Relaxed crystal structures

Rb2Bi2SnS6 (P-3), relaxed in r2SCAN:
{"group": "P-3", "cell": {"a": 6.916, "c": 7.831}, "sites": [["Rb", "2d", "1/3", "2/3", 0.4785], ["Bi", "2d", "1/3", "2/3", 0.9949], ["Sn", "1a", 0, 0, 0], ["S", "6g", 0.0376, 0.3203, 0.8057]]}

Rb2Y2SnS6 (P-31m), relaxed in r2SCAN:
{"group": "P-31m", "cell": {"a": 6.77, "c": 7.975}, "sites": [["Rb", "2c", "1/3", "2/3", 0], ["Y", "2d", "1/3", "2/3", 0.5], ["Sn", "1b", 0, 0, 0.5], ["S", "6k", 0.3161, 0, 0.3145]]}

Ba2SnAs2S6 (P-3), relaxed in r2SCAN:
{"group": "P-3", "cell": {"a": 6.999, "c": 7.271}, "sites": [["Ba", "2d", "1/3", "2/3", 0.3639], ["As", "2d", "1/3", "2/3", 0.8752], ["Sn", "1a", 0, 0, 0], ["S", "6g", 0.1316, 0.3462, 0.7274]]}

Ba2SnAs2Se6 (P-3), relaxed in r2SCAN:
{"group": "P-3", "cell": {"a": 7.392, "c": 7.367}, "sites": [["Ba", "2d", "1/3", "2/3", 0.3668], ["As", "2d", "1/3", "2/3", 0.884], ["Sn", "1a", 0, 0, 0], ["Se", "6g", 0.1159, 0.345, 0.7298]]}

Rb2Zr2SnS6 (P-31m), no spin, relaxed in r2SCAN:
{"group": "P-31m", "cell": {"a": 6.748, "c": 8.017}, "sites": [["Rb", "2c", "1/3", "2/3", 0], ["Zr", "2d", "1/3", "2/3", 0.5], ["Sn", "1b", 0, 0, 0.5], ["S", "6k", 0.3634, 0, 0.3201]]}

Ba2SnSb2S6 (P-3), relaxed in r2SCAN:
{"group": "P-3", "cell": {"a": 7.203, "c": 7.38}, "sites": [["Ba", "2d", "1/3", "2/3", 0.3928], ["Sb", "2d", "1/3", "2/3", 0.902], ["Sn", "1a", 0, 0, 0], ["S", "6g", 0.0972, 0.3423, 0.737]]}

Ba2SnB2S6 (P-3), relaxed in r2SCAN:
{"group": "P-3", "cell": {"a": 6.767, "c": 7.011}, "sites": [["Ba", "2d", "1/3", "2/3", 0.3089], ["B", "2d", "1/3", "2/3", 0.7618], ["Sn", "1a", 0, 0, 0], ["S", "6g", 0.1707, 0.3594, 0.7345]]}
